Relaxed structures from a DFT study of Sn at the Σ9 (114)[1-10] symmetric tilt grain boundary in bcc Mo

They can include metastable forms and reference structures, such as a clean host or a free molecule. Learned potentials proposed many of the starting structures, and made any amorphous part.

A periodic cell (Mo143Sn), relaxed in r2SCAN with the first 20 atoms held:
144
Lattice="8.9117 0 0 0 9.4523 0 0 0 27.2938" pbc="T T T"
Mo 1.114 3.699 0.082
Mo 5.57 3.699 0.082
Mo 3.342 8.425 0.082
Mo 7.798 8.425 0.082
Mo 1.114 1.07 0.304
Mo 5.57 1.07 0.304
Mo 3.342 5.796 0.304
Mo 7.798 5.796 0.304
Mo 3.342 3.192 1.466
Mo 7.798 3.192 1.466
Mo 1.114 7.918 1.466
Mo 5.57 7.918 1.466
Mo 3.342 0.528 25.355
Mo 7.798 0.528 25.355
Mo 1.114 5.255 25.355
Mo 5.57 5.255 25.355
Mo 3.342 3.078 26.033
Mo 7.798 3.078 26.033
Mo 1.114 7.804 26.033
Mo 5.57 7.804 26.033
Mo 3.343 0.625 2.085
Mo 7.799 0.624 2.085
Mo 1.114 5.351 2.084
Mo 5.571 5.351 2.085
Mo 1.115 2.66 2.858
Mo 5.572 2.66 2.857
Mo 3.343 7.386 2.857
Mo 7.799 7.386 2.857
Mo 1.116 0.061 3.551
Mo 5.572 0.06 3.554
Mo 3.344 4.786 3.553
Mo 7.8 4.786 3.553
Mo 3.343 2.128 4.345
Mo 7.8 2.128 4.346
Mo 1.116 6.854 4.346
Mo 5.572 6.854 4.344
Mo 1.116 4.253 5.042
Mo 5.572 4.253 5.043
Mo 3.345 8.979 5.043
Mo 7.8 8.979 5.043
Mo 1.117 1.621 5.808
Mo 5.572 1.621 5.806
Mo 3.345 6.348 5.805
Mo 7.799 6.349 5.805
Mo 3.344 3.732 6.52
Mo 7.801 3.731 6.519
Mo 1.116 8.457 6.517
Mo 5.572 8.459 6.521
Mo 3.345 1.086 7.313
Mo 7.798 1.086 7.313
Mo 1.116 5.81 7.314
Mo 5.572 5.813 7.313
Mo 1.115 3.195 8.011
Mo 5.571 3.199 8.015
Mo 3.341 7.926 8.014
Mo 7.802 7.926 8.015
Mo 1.115 0.576 8.771
Mo 5.571 0.573 8.769
Mo 3.343 5.298 8.764
Mo 7.799 5.298 8.764
Mo 3.348 2.691 9.485
Mo 7.796 2.691 9.485
Mo 1.116 7.417 9.48
Mo 5.572 7.417 9.491
Mo 3.351 0.029 10.278
Mo 7.794 0.029 10.278
Mo 1.116 4.757 10.269
Mo 5.572 4.76 10.279
Mo 1.116 2.15 10.982
Mo 5.573 2.148 10.982
Mo 3.349 6.885 10.974
Mo 7.796 6.886 10.975
Mo 3.38 4.195 11.675
Mo 7.764 4.195 11.675
Mo 1.117 8.887 11.674
Mo 5.573 8.918 11.706
Mo 3.352 1.612 12.376
Mo 7.795 1.611 12.376
Mo 1.118 6.366 12.365
Mo 5.573 6.373 12.384
Mo 1.118 0.85 13.733
Mo 5.573 1.012 13.729
Sn 1.115 3.65 13.73
Mo 3.354 5.751 13.739
Mo 7.793 5.752 13.739
Mo 5.57 3.635 13.917
Mo 3.37 8.36 13.913
Mo 7.767 8.36 13.916
Mo 3.342 1.545 15.114
Mo 7.801 1.543 15.114
Mo 1.116 6.284 15.143
Mo 5.571 6.292 15.109
Mo 3.374 4.127 15.8
Mo 7.767 4.127 15.8
Mo 1.114 8.813 15.785
Mo 5.57 8.844 15.752
Mo 1.116 2.08 16.512
Mo 5.571 2.065 16.511
Mo 3.348 6.797 16.534
Mo 7.793 6.797 16.533
Mo 1.115 4.672 17.239
Mo 5.571 4.669 17.209
Mo 3.348 9.398 17.207
Mo 7.793 9.398 17.208
Mo 3.348 2.601 18.014
Mo 7.794 2.601 18.014
Mo 1.115 7.329 18.017
Mo 5.571 7.327 18.007
Mo 1.114 0.485 18.707
Mo 5.57 0.479 18.712
Mo 3.341 5.205 18.729
Mo 7.8 5.205 18.729
Mo 1.115 3.096 19.481
Mo 5.571 3.102 19.473
Mo 3.34 7.832 19.477
Mo 7.801 7.831 19.477
Mo 3.345 0.991 20.182
Mo 7.797 0.99 20.183
Mo 1.115 5.718 20.185
Mo 5.571 5.719 20.181
Mo 3.343 3.635 20.982
Mo 7.799 3.635 20.982
Mo 1.115 8.361 20.982
Mo 5.571 8.364 20.979
Mo 1.114 1.521 21.684
Mo 5.571 1.521 21.686
Mo 3.345 6.25 21.69
Mo 7.797 6.25 21.69
Mo 1.115 4.146 22.438
Mo 5.571 4.144 22.438
Mo 3.343 8.872 22.437
Mo 7.798 8.872 22.437
Mo 3.342 2.023 23.152
Mo 7.799 2.023 23.152
Mo 1.114 6.749 23.153
Mo 5.57 6.75 23.153
Mo 3.342 4.683 23.944
Mo 7.799 4.683 23.943
Mo 1.115 9.41 23.944
Mo 5.571 9.409 23.94
Mo 1.115 2.558 24.651
Mo 5.571 2.557 24.653
Mo 3.343 7.284 24.654
Mo 7.799 7.284 24.654

A periodic cell (Mo143Sn), relaxed in r2SCAN with the first 20 atoms held:
144
Lattice="8.9117 0 0 0 9.4523 0 0 0 27.2938" pbc="T T T"
Mo 1.114 3.699 0.082
Mo 5.57 3.699 0.082
Mo 3.342 8.425 0.082
Mo 7.798 8.425 0.082
Mo 1.114 1.07 0.304
Mo 5.57 1.07 0.304
Mo 3.342 5.796 0.304
Mo 7.798 5.796 0.304
Mo 3.342 3.192 1.466
Mo 7.798 3.192 1.466
Mo 1.114 7.918 1.466
Mo 5.57 7.918 1.466
Mo 3.342 0.528 25.355
Mo 7.798 0.528 25.355
Mo 1.114 5.255 25.355
Mo 5.57 5.255 25.355
Mo 3.342 3.078 26.033
Mo 7.798 3.078 26.033
Mo 1.114 7.804 26.033
Mo 5.57 7.804 26.033
Mo 3.342 0.624 2.085
Mo 7.798 0.624 2.086
Mo 1.114 5.35 2.082
Mo 5.57 5.351 2.082
Mo 1.115 2.659 2.856
Mo 5.571 2.658 2.856
Mo 3.343 7.384 2.859
Mo 7.799 7.384 2.86
Mo 1.115 0.058 3.554
Mo 5.571 0.058 3.553
Mo 3.343 4.783 3.554
Mo 7.799 4.783 3.554
Mo 3.342 2.126 4.343
Mo 7.799 2.126 4.343
Mo 1.114 6.852 4.341
Mo 5.571 6.852 4.341
Mo 1.115 4.251 5.042
Mo 5.571 4.25 5.042
Mo 3.343 8.973 5.043
Mo 7.799 8.975 5.042
Mo 1.114 1.618 5.803
Mo 5.571 1.618 5.803
Mo 3.342 6.342 5.811
Mo 7.798 6.342 5.812
Mo 3.342 3.727 6.521
Mo 7.799 3.727 6.523
Mo 1.115 8.453 6.517
Mo 5.57 8.453 6.518
Mo 3.342 1.079 7.307
Mo 7.798 1.08 7.308
Mo 1.115 5.81 7.303
Mo 5.569 5.811 7.302
Mo 1.116 3.195 8.008
Mo 5.569 3.195 8.008
Mo 3.342 7.916 8.019
Mo 7.798 7.92 8.013
Mo 1.114 0.564 8.768
Mo 5.568 0.564 8.767
Mo 3.342 5.287 8.785
Mo 7.798 5.286 8.782
Mo 3.342 2.68 9.488
Mo 7.798 2.679 9.488
Mo 1.114 7.409 9.483
Mo 5.57 7.409 9.483
Mo 3.342 0.016 10.262
Mo 7.799 0.026 10.267
Mo 1.113 4.76 10.263
Mo 5.571 4.761 10.264
Mo 1.113 2.143 10.968
Mo 5.571 2.142 10.968
Mo 3.343 6.877 10.994
Mo 7.799 6.904 10.964
Mo 3.342 4.173 11.727
Mo 7.799 4.181 11.71
Mo 1.121 8.909 11.705
Mo 5.565 8.909 11.705
Mo 3.344 1.578 12.362
Mo 7.799 1.603 12.363
Mo 1.122 6.351 12.381
Mo 5.565 6.351 12.381
Mo 1.15 3.67 13.398
Mo 5.533 3.668 13.4
Mo 1.136 1.028 13.718
Mo 5.552 1.027 13.718
Mo 7.799 5.841 13.67
Mo 3.344 5.75 13.772
Mo 3.337 8.348 13.941
Mo 7.798 8.378 13.9
Mo 7.798 1.396 15.101
Mo 3.343 1.592 15.102
Mo 1.104 6.263 15.142
Mo 5.582 6.262 15.142
Sn 7.798 4.06 15.644
Mo 1.132 8.817 15.736
Mo 5.55 8.817 15.735
Mo 3.342 4.129 15.805
Mo 1.104 2.092 16.493
Mo 5.58 2.093 16.493
Mo 3.342 6.806 16.521
Mo 7.798 6.809 16.539
Mo 3.342 9.417 17.19
Mo 7.796 9.385 17.202
Mo 1.157 4.687 17.284
Mo 5.526 4.687 17.283
Mo 3.342 2.595 18.011
Mo 7.798 2.578 18.042
Mo 1.123 7.339 18.012
Mo 5.56 7.339 18.012
Mo 1.119 0.477 18.699
Mo 5.564 0.478 18.699
Mo 3.342 5.213 18.736
Mo 7.797 5.204 18.712
Mo 1.122 3.102 19.48
Mo 5.561 3.102 19.479
Mo 3.341 7.833 19.474
Mo 7.797 7.841 19.48
Mo 3.341 0.991 20.18
Mo 7.797 0.993 20.182
Mo 1.109 5.728 20.206
Mo 5.574 5.728 20.205
Mo 3.343 3.637 20.981
Mo 7.798 3.634 20.988
Mo 1.11 8.366 20.977
Mo 5.574 8.366 20.977
Mo 1.116 1.521 21.682
Mo 5.569 1.52 21.682
Mo 7.798 6.246 21.672
Mo 3.341 6.25 21.681
Mo 1.112 4.146 22.439
Mo 5.572 4.147 22.438
Mo 3.342 8.873 22.436
Mo 7.798 8.871 22.439
Mo 3.342 2.024 23.149
Mo 7.798 2.023 23.149
Mo 1.114 6.75 23.16
Mo 5.571 6.751 23.161
Mo 3.343 4.684 23.948
Mo 7.799 4.682 23.946
Mo 1.116 9.411 23.941
Mo 5.57 9.411 23.939
Mo 7.799 7.286 24.644
Mo 1.115 2.557 24.653
Mo 5.571 2.557 24.654
Mo 3.343 7.284 24.652

A periodic cell (Mo143Sn), relaxed in r2SCAN with the first 20 atoms held:
144
Lattice="8.9117 0 0 0 9.4523 0 0 0 27.2938" pbc="T T T"
Mo 1.114 3.699 0.082
Mo 5.57 3.699 0.082
Mo 3.342 8.425 0.082
Mo 7.798 8.425 0.082
Mo 1.114 1.07 0.304
Mo 5.57 1.07 0.304
Mo 3.342 5.796 0.304
Mo 7.798 5.796 0.304
Mo 3.342 3.192 1.466
Mo 7.798 3.192 1.466
Mo 1.114 7.918 1.466
Mo 5.57 7.918 1.466
Mo 3.342 0.528 25.355
Mo 7.798 0.528 25.355
Mo 1.114 5.255 25.355
Mo 5.57 5.255 25.355
Mo 3.342 3.078 26.033
Mo 7.798 3.078 26.033
Mo 1.114 7.804 26.033
Mo 5.57 7.804 26.033
Mo 3.343 0.625 2.085
Mo 7.798 0.625 2.086
Mo 1.114 5.35 2.088
Mo 5.571 5.351 2.086
Mo 1.116 2.661 2.856
Mo 5.571 2.662 2.858
Mo 3.342 7.386 2.859
Mo 7.8 7.387 2.859
Mo 1.115 0.062 3.553
Mo 5.571 0.062 3.552
Mo 3.343 4.787 3.554
Mo 7.799 4.787 3.554
Mo 3.342 2.13 4.346
Mo 7.798 2.13 4.346
Mo 1.115 6.856 4.344
Mo 5.57 6.856 4.345
Mo 5.571 4.255 5.045
Mo 3.342 8.98 5.044
Mo 7.799 8.98 5.044
Mo 1.115 4.255 5.05
Mo 1.114 1.626 5.803
Mo 5.57 1.624 5.805
Mo 3.344 6.349 5.808
Mo 7.797 6.349 5.809
Mo 3.344 3.733 6.523
Mo 7.796 3.733 6.521
Mo 1.115 8.458 6.519
Mo 5.57 8.461 6.519
Mo 3.339 1.091 7.312
Mo 7.801 1.091 7.311
Mo 1.113 5.806 7.313
Mo 5.569 5.815 7.314
Mo 1.113 3.199 8.03
Mo 5.569 3.203 8.015
Mo 3.342 7.925 8.015
Mo 7.795 7.926 8.015
Mo 1.113 0.579 8.753
Mo 5.568 0.582 8.767
Mo 3.34 5.298 8.778
Mo 7.797 5.298 8.778
Mo 3.333 2.701 9.493
Mo 7.805 2.701 9.492
Mo 1.114 7.407 9.468
Mo 5.569 7.418 9.484
Mo 3.353 0.032 10.263
Mo 7.786 0.032 10.263
Mo 1.113 4.762 10.297
Mo 5.569 4.769 10.281
Mo 1.114 2.158 10.999
Mo 5.57 2.176 10.965
Mo 3.347 6.888 10.997
Mo 7.792 6.889 10.998
Mo 1.113 8.881 11.59
Mo 3.347 4.196 11.721
Mo 7.791 4.197 11.72
Mo 5.569 8.921 11.677
Mo 3.4 1.637 12.359
Mo 7.739 1.638 12.36
Mo 1.114 6.384 12.378
Mo 5.57 6.389 12.372
Sn 1.113 1.018 13.728
Mo 5.569 1.04 13.726
Mo 3.355 5.767 13.732
Mo 7.784 5.767 13.732
Mo 5.565 3.664 13.909
Mo 1.111 3.804 13.9
Mo 7.822 8.393 14.049
Mo 3.313 8.393 14.052
Mo 3.4 1.547 15.13
Mo 7.736 1.548 15.13
Mo 1.112 6.269 15.121
Mo 5.568 6.291 15.114
Mo 3.35 4.118 15.74
Mo 7.786 4.118 15.74
Mo 1.112 8.802 15.83
Mo 5.569 8.833 15.754
Mo 1.113 2.063 16.485
Mo 5.569 2.077 16.536
Mo 3.345 6.789 16.516
Mo 7.792 6.787 16.516
Mo 1.113 4.668 17.21
Mo 5.568 4.666 17.21
Mo 3.354 9.395 17.235
Mo 7.784 9.394 17.235
Mo 3.334 2.6 18.009
Mo 7.804 2.601 18.009
Mo 1.113 7.304 18.026
Mo 5.569 7.318 18.013
Mo 1.113 0.475 18.726
Mo 5.569 0.476 18.711
Mo 3.337 5.196 18.708
Mo 7.8 5.196 18.708
Mo 1.113 3.093 19.457
Mo 5.569 3.101 19.472
Mo 3.341 7.824 19.477
Mo 7.797 7.825 19.477
Mo 3.339 0.993 20.189
Mo 7.8 0.993 20.189
Mo 1.113 5.707 20.192
Mo 5.57 5.714 20.185
Mo 3.344 3.632 20.981
Mo 7.795 3.632 20.982
Mo 1.114 8.356 20.977
Mo 5.57 8.361 20.978
Mo 1.114 1.521 21.687
Mo 5.57 1.517 21.687
Mo 3.343 6.245 21.686
Mo 7.796 6.245 21.685
Mo 1.114 4.143 22.43
Mo 5.57 4.143 22.436
Mo 3.341 8.869 22.437
Mo 7.799 8.869 22.437
Mo 3.342 2.022 23.154
Mo 7.797 2.022 23.154
Mo 1.114 6.748 23.156
Mo 5.57 6.748 23.153
Mo 3.342 4.681 23.943
Mo 7.799 4.681 23.943
Mo 1.114 9.408 23.941
Mo 5.571 9.407 23.942
Mo 1.115 2.557 24.652
Mo 5.571 2.557 24.652
Mo 3.342 7.283 24.651
Mo 7.8 7.283 24.651

A periodic cell (Mo143Sn), relaxed in r2SCAN with the first 20 atoms held:
144
Lattice="8.9117 0 0 0 9.4523 0 0 0 27.2938" pbc="T T T"
Mo 1.114 3.699 0.082
Mo 5.57 3.699 0.082
Mo 3.342 8.425 0.082
Mo 7.798 8.425 0.082
Mo 1.114 1.07 0.304
Mo 5.57 1.07 0.304
Mo 3.342 5.796 0.304
Mo 7.798 5.796 0.304
Mo 3.342 3.192 1.466
Mo 7.798 3.192 1.466
Mo 1.114 7.918 1.466
Mo 5.57 7.918 1.466
Mo 3.342 0.528 25.355
Mo 7.798 0.528 25.355
Mo 1.114 5.255 25.355
Mo 5.57 5.255 25.355
Mo 3.342 3.078 26.033
Mo 7.798 3.078 26.033
Mo 1.114 7.804 26.033
Mo 5.57 7.804 26.033
Mo 3.343 0.622 2.085
Mo 7.799 0.624 2.081
Mo 5.569 5.35 2.084
Mo 1.116 5.351 2.083
Mo 1.116 2.655 2.854
Mo 5.572 2.656 2.854
Mo 3.344 7.384 2.859
Mo 7.799 7.381 2.864
Mo 3.344 4.782 3.549
Mo 7.8 4.781 3.55
Mo 1.117 0.057 3.552
Mo 5.572 0.058 3.552
Mo 3.344 2.122 4.344
Mo 7.8 2.124 4.345
Mo 1.116 6.85 4.336
Mo 5.572 6.85 4.335
Mo 1.115 4.247 5.037
Mo 5.574 4.247 5.038
Mo 3.344 8.972 5.043
Mo 7.8 8.972 5.037
Mo 1.118 1.614 5.805
Mo 5.571 1.614 5.806
Mo 3.344 6.339 5.812
Mo 7.801 6.333 5.822
Mo 3.344 3.724 6.519
Mo 7.8 3.721 6.511
Mo 1.114 8.451 6.516
Mo 5.575 8.451 6.515
Mo 3.344 1.074 7.313
Mo 7.799 1.074 7.303
Mo 1.112 5.81 7.289
Mo 5.576 5.811 7.288
Mo 1.123 3.188 8.002
Mo 5.565 3.189 8.003
Mo 3.344 7.915 8.018
Mo 7.8 7.923 8.006
Mo 1.122 0.558 8.773
Mo 5.566 0.558 8.774
Mo 3.344 5.291 8.759
Mo 7.8 5.283 8.788
Mo 7.801 2.651 9.447
Mo 3.345 2.667 9.484
Mo 1.125 7.413 9.479
Mo 5.565 7.414 9.479
Mo 1.159 4.763 10.215
Mo 5.53 4.763 10.214
Mo 3.345 0.033 10.294
Mo 7.801 0 10.262
Mo 1.107 2.152 10.99
Mo 5.585 2.152 10.99
Mo 3.346 6.88 10.995
Mo 7.801 6.883 10.964
Mo 3.345 4.185 11.668
Mo 1.137 8.879 11.707
Mo 5.553 8.879 11.709
Sn 7.8 4.096 11.846
Mo 7.803 1.43 12.381
Mo 3.346 1.648 12.386
Mo 1.116 6.33 12.352
Mo 5.577 6.33 12.352
Mo 1.139 1.011 13.731
Mo 5.553 1.014 13.732
Mo 3.345 5.741 13.726
Mo 7.803 5.861 13.812
Mo 3.343 8.341 13.897
Mo 1.148 3.649 14.086
Mo 5.537 3.652 14.091
Mo 7.796 8.391 14.089
Mo 3.343 1.534 15.126
Mo 7.799 1.563 15.116
Mo 1.123 6.277 15.122
Mo 5.564 6.276 15.122
Mo 3.342 4.114 15.761
Mo 7.798 4.131 15.77
Mo 1.118 8.846 15.761
Mo 5.568 8.845 15.759
Mo 1.112 2.078 16.518
Mo 5.573 2.078 16.519
Mo 3.343 6.798 16.522
Mo 7.798 6.82 16.554
Mo 1.112 4.681 17.236
Mo 5.573 4.681 17.236
Mo 3.343 9.401 17.219
Mo 7.798 9.409 17.227
Mo 3.343 2.604 18.011
Mo 7.799 2.602 18.01
Mo 1.116 7.33 18.016
Mo 5.57 7.33 18.016
Mo 1.118 0.48 18.713
Mo 5.568 0.48 18.713
Mo 3.343 5.205 18.713
Mo 7.798 5.205 18.715
Mo 1.116 3.105 19.477
Mo 5.57 3.106 19.477
Mo 3.343 7.831 19.479
Mo 7.799 7.837 19.484
Mo 3.343 0.994 20.188
Mo 7.799 0.996 20.191
Mo 1.116 5.723 20.195
Mo 5.57 5.723 20.195
Mo 3.343 3.637 20.981
Mo 7.799 3.639 20.981
Mo 1.117 8.366 20.981
Mo 5.571 8.366 20.981
Mo 1.115 1.524 21.687
Mo 5.571 1.524 21.688
Mo 3.343 6.25 21.686
Mo 7.799 6.251 21.687
Mo 1.116 4.147 22.438
Mo 5.571 4.147 22.438
Mo 3.343 8.874 22.438
Mo 7.799 8.874 22.44
Mo 3.343 2.025 23.155
Mo 7.799 2.026 23.155
Mo 1.115 6.751 23.157
Mo 5.571 6.752 23.157
Mo 3.343 4.684 23.944
Mo 7.799 4.684 23.943
Mo 1.115 9.41 23.942
Mo 5.571 9.41 23.942
Mo 1.115 2.559 24.652
Mo 5.571 2.559 24.652
Mo 3.343 7.285 24.652
Mo 7.799 7.284 24.654

A periodic cell (Mo143Sn), relaxed in r2SCAN with the first 20 atoms held:
144
Lattice="8.9117 0 0 0 9.4523 0 0 0 27.2938" pbc="T T T"
Mo 1.114 3.699 0.082
Mo 5.57 3.699 0.082
Mo 3.342 8.425 0.082
Mo 7.798 8.425 0.082
Mo 1.114 1.07 0.304
Mo 5.57 1.07 0.304
Mo 3.342 5.796 0.304
Mo 7.798 5.796 0.304
Mo 3.342 3.192 1.466
Mo 7.798 3.192 1.466
Mo 1.114 7.918 1.466
Mo 5.57 7.918 1.466
Mo 3.342 0.528 25.355
Mo 7.798 0.528 25.355
Mo 1.114 5.255 25.355
Mo 5.57 5.255 25.355
Mo 3.342 3.078 26.033
Mo 7.798 3.078 26.033
Mo 1.114 7.804 26.033
Mo 5.57 7.804 26.033
Mo 3.341 0.625 2.086
Mo 7.797 0.625 2.085
Mo 5.569 5.349 2.082
Mo 1.113 5.35 2.082
Mo 3.341 7.382 2.85
Mo 1.114 2.658 2.858
Mo 5.569 2.658 2.858
Mo 7.797 7.384 2.854
Mo 1.114 0.057 3.552
Mo 5.567 0.056 3.552
Mo 3.34 4.782 3.561
Mo 7.796 4.782 3.554
Mo 3.339 2.126 4.34
Mo 7.795 2.122 4.343
Mo 1.11 6.848 4.342
Mo 5.568 6.848 4.342
Mo 1.11 4.246 5.037
Mo 5.567 4.245 5.038
Mo 3.338 8.972 5.045
Mo 7.794 8.974 5.04
Mo 1.109 1.617 5.806
Mo 5.565 1.617 5.806
Mo 3.338 6.336 5.795
Mo 7.794 6.342 5.803
Mo 3.336 3.715 6.538
Mo 7.793 3.725 6.522
Mo 1.11 8.449 6.518
Mo 5.563 8.449 6.518
Mo 3.336 1.085 7.29
Mo 7.791 1.079 7.312
Mo 1.11 5.807 7.313
Mo 5.561 5.807 7.312
Mo 1.111 3.196 8.005
Mo 5.559 3.196 8.005
Mo 3.335 7.905 8.005
Mo 7.79 7.917 8.014
Mo 1.094 0.562 8.758
Mo 5.574 0.563 8.757
Mo 3.334 5.3 8.761
Mo 7.79 5.288 8.768
Mo 3.334 2.667 9.525
Mo 7.79 2.688 9.473
Mo 1.096 7.399 9.489
Mo 5.573 7.399 9.489
Mo 3.335 9.413 10.157
Mo 7.79 0.016 10.283
Mo 1.103 4.762 10.275
Mo 5.565 4.761 10.275
Mo 1.044 2.156 10.953
Mo 5.626 2.156 10.953
Mo 3.334 6.865 10.996
Mo 7.79 6.895 10.991
Mo 3.334 4.238 11.673
Mo 7.79 4.202 11.691
Mo 1.111 8.915 11.711
Mo 5.557 8.915 11.711
Sn 3.335 1.521 12.39
Mo 7.79 1.646 12.376
Mo 1.095 6.357 12.38
Mo 5.574 6.355 12.38
Mo 3.334 5.726 13.726
Mo 7.79 5.749 13.722
Mo 1.022 1.031 13.773
Mo 5.648 1.029 13.773
Mo 7.788 8.379 13.852
Mo 3.332 8.345 14.005
Mo 1.055 3.675 14.065
Mo 5.606 3.674 14.065
Mo 3.333 1.546 15.134
Mo 1.102 6.266 15.119
Mo 5.563 6.266 15.119
Mo 7.788 1.547 15.159
Mo 1.093 8.83 15.748
Mo 5.573 8.83 15.748
Mo 3.333 4.111 15.756
Mo 7.789 4.114 15.766
Mo 1.107 2.069 16.543
Mo 5.559 2.069 16.544
Mo 3.333 6.789 16.51
Mo 7.789 6.79 16.517
Mo 1.109 4.671 17.234
Mo 5.559 4.671 17.235
Mo 3.334 9.39 17.208
Mo 7.789 9.383 17.227
Mo 3.335 2.588 18.008
Mo 7.791 2.595 18.02
Mo 1.112 7.32 18.01
Mo 5.558 7.32 18.011
Mo 1.107 0.467 18.715
Mo 5.563 0.467 18.716
Mo 3.334 5.195 18.711
Mo 7.791 5.198 18.716
Mo 1.108 3.098 19.485
Mo 5.563 3.099 19.486
Mo 3.336 7.82 19.473
Mo 7.792 7.821 19.476
Mo 3.337 0.984 20.186
Mo 7.793 0.983 20.191
Mo 1.108 5.715 20.193
Mo 5.565 5.714 20.193
Mo 3.338 3.63 20.977
Mo 7.794 3.631 20.983
Mo 1.11 8.357 20.981
Mo 5.565 8.356 20.982
Mo 1.111 1.517 21.688
Mo 5.566 1.517 21.687
Mo 3.338 6.243 21.684
Mo 7.794 6.244 21.687
Mo 1.111 4.143 22.44
Mo 5.567 4.143 22.441
Mo 3.34 8.867 22.437
Mo 7.795 8.868 22.437
Mo 3.34 2.021 23.154
Mo 7.795 2.021 23.155
Mo 1.112 6.748 23.156
Mo 5.567 6.747 23.156
Mo 3.341 4.679 23.94
Mo 7.798 4.68 23.942
Mo 1.114 9.408 23.942
Mo 5.569 9.407 23.942
Mo 1.115 2.556 24.655
Mo 5.569 2.556 24.654
Mo 3.342 7.282 24.65
Mo 7.798 7.283 24.651

A periodic cell (Mo143Sn), relaxed in r2SCAN with the first 20 atoms held:
144
Lattice="8.9117 0 0 0 9.4523 0 0 0 27.2938" pbc="T T T"
Mo 1.114 3.699 0.082
Mo 5.57 3.699 0.082
Mo 3.342 8.425 0.082
Mo 7.798 8.425 0.082
Mo 1.114 1.07 0.304
Mo 5.57 1.07 0.304
Mo 3.342 5.796 0.304
Mo 7.798 5.796 0.304
Mo 3.342 3.192 1.466
Mo 7.798 3.192 1.466
Mo 1.114 7.918 1.466
Mo 5.57 7.918 1.466
Mo 3.342 0.528 25.355
Mo 7.798 0.528 25.355
Mo 1.114 5.255 25.355
Mo 5.57 5.255 25.355
Mo 3.342 3.078 26.033
Mo 7.798 3.078 26.033
Mo 1.114 7.804 26.033
Mo 5.57 7.804 26.033
Mo 3.341 0.614 2.088
Mo 7.798 0.614 2.088
Mo 1.115 5.339 2.086
Mo 5.57 5.34 2.087
Mo 1.115 2.642 2.858
Mo 5.57 2.642 2.857
Mo 3.343 7.368 2.858
Mo 7.799 7.368 2.858
Mo 1.115 0.037 3.557
Mo 5.571 0.036 3.557
Mo 3.343 4.763 3.556
Mo 7.798 4.763 3.555
Mo 3.342 2.1 4.342
Mo 7.798 2.099 4.342
Mo 1.114 6.826 4.342
Mo 5.571 6.826 4.342
Mo 1.115 4.217 5.043
Mo 5.571 4.218 5.043
Mo 3.343 8.943 5.044
Mo 7.799 8.943 5.044
Mo 1.114 1.579 5.81
Mo 5.57 1.581 5.808
Mo 3.342 6.307 5.811
Mo 7.799 6.307 5.811
Mo 3.341 3.687 6.519
Mo 7.798 3.687 6.519
Mo 1.114 8.414 6.522
Mo 5.57 8.413 6.522
Mo 3.342 1.035 7.305
Mo 7.798 1.035 7.306
Mo 1.114 5.763 7.304
Mo 5.569 5.761 7.303
Mo 1.114 3.143 8.017
Mo 5.569 3.142 8.016
Mo 3.341 7.867 8.018
Mo 7.797 7.866 8.018
Mo 1.113 0.503 8.785
Mo 5.569 0.505 8.778
Mo 3.343 5.232 8.785
Mo 7.795 5.232 8.785
Mo 3.341 2.623 9.478
Mo 7.797 2.623 9.478
Mo 1.113 7.343 9.487
Mo 5.569 7.346 9.485
Mo 1.113 4.691 10.266
Mo 5.569 4.689 10.271
Mo 3.338 9.411 10.269
Mo 7.8 9.41 10.269
Mo 1.113 2.076 10.967
Mo 5.569 2.079 10.973
Mo 3.337 6.807 10.976
Mo 7.801 6.807 10.976
Mo 3.342 4.112 11.735
Mo 7.798 4.112 11.735
Mo 1.115 8.844 11.75
Mo 5.57 8.825 11.711
Mo 3.333 1.539 12.352
Mo 7.807 1.538 12.352
Mo 1.115 6.267 12.382
Mo 5.569 6.261 12.372
Mo 1.112 3.659 13.417
Mo 5.57 3.639 13.484
Mo 3.352 8.344 13.55
Mo 7.783 8.343 13.55
Mo 5.57 0.981 13.721
Mo 1.116 1.016 13.752
Mo 3.351 5.727 13.764
Mo 7.792 5.727 13.765
Mo 3.438 1.604 15.056
Mo 7.702 1.606 15.055
Mo 1.115 6.341 15.114
Mo 5.57 6.327 15.111
Mo 3.344 4.17 15.8
Mo 7.794 4.171 15.799
Mo 1.114 8.861 15.767
Mo 5.571 8.888 15.773
Sn 1.114 2.229 16.378
Mo 5.569 2.135 16.481
Mo 3.351 6.873 16.488
Mo 7.788 6.872 16.488
Mo 3.328 0.016 17.195
Mo 7.81 0.016 17.194
Mo 5.568 4.744 17.208
Mo 1.113 4.836 17.269
Mo 3.385 2.671 18.026
Mo 7.754 2.671 18.026
Mo 1.113 7.39 18.004
Mo 5.57 7.405 17.987
Mo 1.113 0.518 18.744
Mo 5.569 0.532 18.708
Mo 3.352 5.272 18.731
Mo 7.787 5.272 18.731
Mo 1.113 3.14 19.451
Mo 5.57 3.158 19.47
Mo 3.348 7.879 19.464
Mo 7.791 7.88 19.464
Mo 3.351 1.038 20.182
Mo 7.787 1.037 20.181
Mo 1.113 5.783 20.195
Mo 5.569 5.765 20.174
Mo 3.337 3.68 20.983
Mo 7.802 3.681 20.984
Mo 1.113 8.408 20.968
Mo 5.57 8.402 20.973
Mo 1.114 1.563 21.696
Mo 5.57 1.561 21.681
Mo 3.337 6.293 21.685
Mo 7.802 6.293 21.685
Mo 1.114 4.172 22.421
Mo 5.569 4.176 22.428
Mo 3.34 8.904 22.429
Mo 7.799 8.904 22.429
Mo 3.34 2.049 23.15
Mo 7.799 2.048 23.149
Mo 5.569 6.775 23.15
Mo 1.114 6.772 23.16
Mo 3.343 4.701 23.947
Mo 7.798 4.701 23.948
Mo 1.114 9.426 23.937
Mo 5.571 9.428 23.942
Mo 1.115 2.572 24.655
Mo 5.571 2.568 24.654
Mo 3.344 7.298 24.651
Mo 7.797 7.297 24.651
